Relaxed point defects in Y2Sr3Pd5 (P4/mmm)

Each is one defect in a periodic cell, named by the atoms that it adds and removes. Nearby atoms may have rearranged, and its site needn't be the most stable one. Unless it was free, the lattice is the bulk crystal's, which may come from another functional.

One interstitial H atom (HPd10Sr6Y4), relaxed in LDA with the lattice free:
21
Lattice="-3.4863 -3.5303 0 -3.4863 0 17.9632 -0.0001 0 -35.9264" pbc="T T T"
Sr -3.485 -3.527 -30.622
Sr -3.485 -3.509 -26.952
H -3.485 -1.771 -25.044
Sr -3.485 -3.514 -23.169
Pd -5.23 -1.771 -17.915
Y -3.485 -0.005 -16.232
Pd -5.223 -1.771 -14.794
Pd -5.196 -1.771 -10.836
Pd -1.774 -1.771 -10.836
Pd -5.112 -1.771 -7.085
Pd -1.858 -1.771 -7.085
Pd -5.215 -1.771 -3.067
Pd -1.754 -1.771 -3.067
Y -3.485 -0.002 -1.631
Pd -5.225 -1.771 0.049
Y -3.485 -0.006 1.731
Pd -5.233 -1.771 3.169
Sr -3.485 -0.014 5.304
Sr -3.485 -0.032 8.975
Sr -3.485 -0.028 12.757
Y -3.485 -0.009 16.332
